Relaxed structures: Si0.8125Ge0.1875/Si0.78125Ge0.21875 on Si(001)

Each layer is strained to the substrate's lattice, and an alloy is one quasirandom cell.

A superlattice of the two layers (18 Ge and 78 Si atoms), relaxed in r2SCAN:
96
Lattice="7.682 0 0 0 7.682 0 0 0 32.9995" pbc="T T T"
Si 0.025 0.003 0.683
Si 3.815 0.001 0.664
Si 3.865 3.842 0.667
Si 7.658 3.839 0.675
Si 5.758 3.858 2.046
Ge 5.756 7.666 2.044
Si 1.926 0 2.064
Ge 1.923 3.841 2.06
Si 5.757 5.739 3.438
Si 1.925 5.784 3.449
Si 1.926 1.898 3.452
Ge 5.756 1.947 3.463
Si 0.027 1.92 4.826
Si 3.814 1.92 4.842
Si 3.846 5.761 4.808
Si 7.677 5.761 4.793
Si 0.004 3.849 6.165
Si 3.838 3.85 6.184
Si 3.845 7.672 6.184
Si 7.679 7.673 6.165
Si 5.77 3.841 7.54
Si 1.913 3.87 7.523
Si 1.912 7.653 7.524
Si 5.771 7.681 7.54
Ge 1.895 1.925 8.899
Si 5.787 1.917 8.9
Si 1.895 5.757 8.898
Si 5.786 5.764 8.899
Ge 3.868 1.92 10.314
Si 7.657 1.922 10.308
Si 0.003 5.76 10.28
Ge 3.837 5.762 10.283
Si 0.024 7.674 11.645
Si 7.66 3.85 11.655
Si 3.864 3.851 11.698
Si 3.816 7.672 11.699
Si 5.771 3.873 13.047
Ge 5.776 7.646 13.041
Ge 1.912 3.841 13.065
Si 1.904 7.681 13.058
Ge 5.771 1.943 14.44
Si 1.91 5.788 14.45
Si 1.91 1.893 14.451
Si 5.772 5.739 14.459
Si 0.018 1.922 15.837
Si 3.823 1.896 15.805
Si 0.003 5.758 15.826
Si 3.839 5.784 15.794
Si 0.007 3.841 17.197
Ge 3.835 3.841 17.185
Si 3.849 7.681 17.179
Si 7.674 7.68 17.18
Si 1.917 0.018 18.519
Si 1.9 3.823 18.572
Si 5.782 3.842 18.574
Si 5.765 7.681 18.553
Si 1.915 1.904 19.913
Si 5.768 1.914 19.921
Ge 1.918 5.778 19.93
Si 5.767 5.767 19.93
Si 0.004 1.912 21.287
Si 3.838 1.891 21.264
Si 3.864 5.792 21.304
Si 7.661 5.771 21.317
Si 0.022 3.835 22.646
Si 3.845 0.014 22.677
Si 7.678 0.007 22.667
Ge 3.819 3.83 22.654
Si 1.912 0.02 24.026
Si 5.771 0.026 24.032
Si 1.891 3.821 24.051
Ge 5.793 3.818 24.06
Si 1.886 1.913 25.411
Si 5.794 1.888 25.435
Ge 1.912 5.769 25.436
Ge 5.769 5.8 25.462
Si 0 1.909 26.817
Ge 3.839 1.889 26.785
Si 3.834 5.789 26.841
Si 0.005 5.772 26.869
Si 0.004 0.012 28.21
Si 7.675 3.828 28.192
Ge 3.847 3.851 28.215
Si 3.836 7.671 28.222
Si 1.917 0.028 29.57
Si 5.764 0.002 29.572
Si 1.89 3.812 29.566
Si 5.791 3.838 29.601
Si 5.766 1.911 30.949
Ge 1.91 5.756 30.94
Si 5.772 5.771 30.947
Si 1.915 1.925 30.951
Si 3.841 1.923 32.306
Si 7.681 1.916 32.317
Si 3.86 5.76 32.314
Si 7.663 5.767 32.336
